Relaxed crystal structures

Mg3GaN3 (R3m), relaxed in HSE06:
{"group": "R3m", "cell": {"a": 3.382, "c": 25.596}, "sites": [["Mg", "3a", 0, 0, 0.2935], ["Mg", "3a", 0, 0, 0.703], ["Ga", "3a", 0, 0, 0.1356], ["Mg", "3a", 0, 0, 0.8765], ["N", "3a", 0, 0, -0.0025], ["N", "3a", 0, 0, 0.2133], ["N", "3a", 0, 0, 0.7839]]}

CaGaSiN3 (Cc), relaxed in HSE06:
{"group": "Cc", "cell": {"a": 9.944, "b": 5.716, "c": 5.081, "beta": 89.91}, "sites": [["Ca", "4a", 0, 0.3145, 0], ["Ga", "4a", 0.1762, 0.8377, 0.0341], ["Si", "4a", 0.8297, 0.8435, 0.0292], ["N", "4a", 0.2136, 0.8525, 0.4067], ["N", "4a", 0.7982, 0.8883, 0.3683], ["N", "4a", 0.9917, 0.2597, 0.4869]]}

CaGaSiN3 (Cm), relaxed in HSE06:
{"group": "Cm", "cell": {"a": 5.674, "b": 9.878, "c": 5.151, "beta": 89.66}, "sites": [["Ca", "2a", 0.3145, 0, 0], ["Ca", "2a", 0.6942, 0, 0.4865], ["Ga", "4b", 0.8493, 0.1743, 0.0182], ["Si", "4b", 0.1651, 0.1725, 0.5259], ["N", "4b", 0.8921, 0.2253, 0.3906], ["N", "4b", 0.1494, 0.1986, 0.8539], ["N", "2a", 0.2193, 0, 0.4637], ["N", "2a", 0.7178, 0, 0.9976]]}

ZnGa2SiN4 (I-42m), relaxed in HSE06:
{"group": "I-42m", "cell": {"a": 4.477, "c": 8.617}, "sites": [["Zn", "2a", 0, 0, 0], ["Si", "2b", 0, 0, 0.5], ["Ga", "4d", 0, 0.5, 0.25], ["N", "8i", 0.2775, 0.2775, 0.1206]]}

InGaAl2N4 (Pm), relaxed in HSE06:
{"group": "Pm", "cell": {"a": 5.225, "b": 3.217, "c": 5.607, "beta": 90.3}, "sites": [["In", "1a", 0, 0, 0], ["Ga", "1a", 0.4993, 0, 0.3415], ["Al", "1b", 0.5026, 0.5, 0.8269], ["Al", "1b", 0.9958, 0.5, 0.5016], ["N", "1a", 0.4116, 0, 0.9954], ["N", "1a", 0.8762, 0, 0.3588], ["N", "1b", 0.3637, 0.5, 0.5065], ["N", "1b", 0.8575, 0.5, 0.8034]]}

MgGaGeN3 (Cc), relaxed in HSE06:
{"group": "Cc", "cell": {"a": 9.68, "b": 5.601, "c": 5.132, "beta": 90.03}, "sites": [["Mg", "4a", 0, 0.3338, 0], ["Ga", "4a", 0.1665, 0.8362, 0.0074], ["Ge", "4a", 0.8333, 0.8346, 0.0027], ["N", "4a", 0.1822, 0.8367, 0.3858], ["N", "4a", 0.8221, 0.8535, 0.3695], ["N", "4a", 0.995, 0.3074, 0.4058]]}

ZnGaSiN3 (Cc), relaxed in HSE06:
{"group": "Cc", "cell": {"a": 9.38, "b": 5.426, "c": 5.029, "beta": 89.98}, "sites": [["Zn", "4a", 0, 0.3358, 0], ["Ga", "4a", 0.1697, 0.8332, 0.0011], ["Si", "4a", 0.8352, 0.8384, -0.0053], ["N", "4a", 0.1881, 0.8281, 0.3856], ["N", "4a", 0.8254, 0.8667, 0.3468], ["N", "4a", 0.9903, 0.304, 0.4016]]}

MgGaGeN3 (P21), relaxed in HSE06:
{"group": "P2_1", "cell": {"a": 5.6, "b": 5.132, "c": 5.59, "beta": 120}, "sites": [["Mg", "2a", 0.3318, 0, -0.0024], ["Ga", "2a", -0.0002, 0.0073, 0.3312], ["Ge", "2a", 0.6679, 0.0027, 0.6652], ["N", "2a", 0.3144, 0.4057, 0.0123], ["N", "2a", 0.0313, 0.3856, 0.3566], ["N", "2a", 0.6557, 0.3697, 0.6356]]}

ScGa2N3 (Cmc21), relaxed in HSE06:
{"group": "Cmc2_1", "cell": {"a": 9.93, "b": 5.727, "c": 5.181}, "sites": [["Sc", "4a", 0, 0.3242, 0], ["Ga", "8b", 0.17, 0.834, 0.0097], ["N", "4a", 0, 0.3188, 0.4101], ["N", "8b", 0.1767, 0.8453, 0.3861]]}
